Relaxed point defects in Y4Pt9Rh3 (I4/mmm)

Each is one defect in a periodic cell, named by the atoms that it adds and removes. Nearby atoms may have rearranged, and its site needn't be the most stable one. Unless it was free, the lattice is the bulk crystal's, which may come from another functional.

One interstitial B atom (BPt36Rh12Y16), relaxed in r2SCAN with the lattice free:
65
Lattice="8.1274 8.1274 0 -8.1274 0 -8.2578 -16.2547 16.2547 -16.5155" pbc="T T T"
Rh -20.3 20.323 -24.762
Pt -20.309 18.285 -22.719
Pt -18.278 20.323 -22.718
Y -18.287 18.26 -20.659
Rh -16.248 20.323 -20.701
Rh -20.311 16.259 -20.65
Pt -18.271 12.196 -18.569
Pt -16.248 14.219 -18.593
Pt -18.296 16.244 -18.59
Pt -14.199 16.244 -18.59
Pt -16.248 18.191 -18.587
Pt -12.169 18.275 -18.571
Pt -14.115 20.323 -18.575
Y -14.211 10.177 -16.512
Rh -16.248 12.196 -16.511
Rh -12.195 12.196 -16.505
Y -14.211 14.214 -16.512
Y -10.183 14.235 -16.503
Rh -12.184 16.259 -16.512
Pt -8.12 16.264 -16.506
Y -14.185 18.283 -16.503
Y -10.157 18.304 -16.512
Y -10.157 22.342 -16.512
Pt -12.186 10.158 -14.461
Pt -14.218 12.196 -14.46
Pt -10.154 12.196 -14.462
Pt -12.186 14.233 -14.461
Pt -14.21 8.13 -14.443
Pt -8.12 14.226 -14.444
Pt -10.158 16.257 -14.443
Pt -8.12 18.289 -14.442
Y -10.16 6.131 -12.401
Rh -12.184 8.132 -12.392
Y -10.139 10.159 -12.392
Pt -12.179 12.196 -12.398
Rh -8.12 12.196 -12.393
Y -10.139 14.233 -12.392
Y -6.102 14.233 -12.392
Rh -8.12 16.248 -12.399
Y -6.081 18.26 -12.401
Pt -8.12 6.201 -10.329
Pt -10.169 8.147 -10.333
Pt -6.072 8.147 -10.333
Pt -4.072 10.147 -10.314
Pt -8.12 10.172 -10.335
Pt -6.097 12.196 -10.311
Pt -2.125 12.196 -10.317
Pt -4.072 14.244 -10.314
Rh -4.057 8.132 -8.254
Y -6.058 6.108 -8.245
Pt 0.007 8.127 -8.248
Y -2.055 10.156 -8.245
Rh 0.007 12.196 -8.203
Pt -6.083 0.007 -6.185
Pt -6.086 4.068 -6.204
Pt -4.055 6.106 -6.203
Pt 0.007 6.102 -6.184
Pt -2.031 8.134 -6.185
Pt 0.007 10.166 -6.186
Pt -4.062 4.068 -4.141
Y 2.047 6.131 -4.143
Rh 0.007 8.143 -4.142
Y 2.026 10.159 -4.134
B 0.007 4.068 -2.065
Pt 4.086 6.117 -2.056
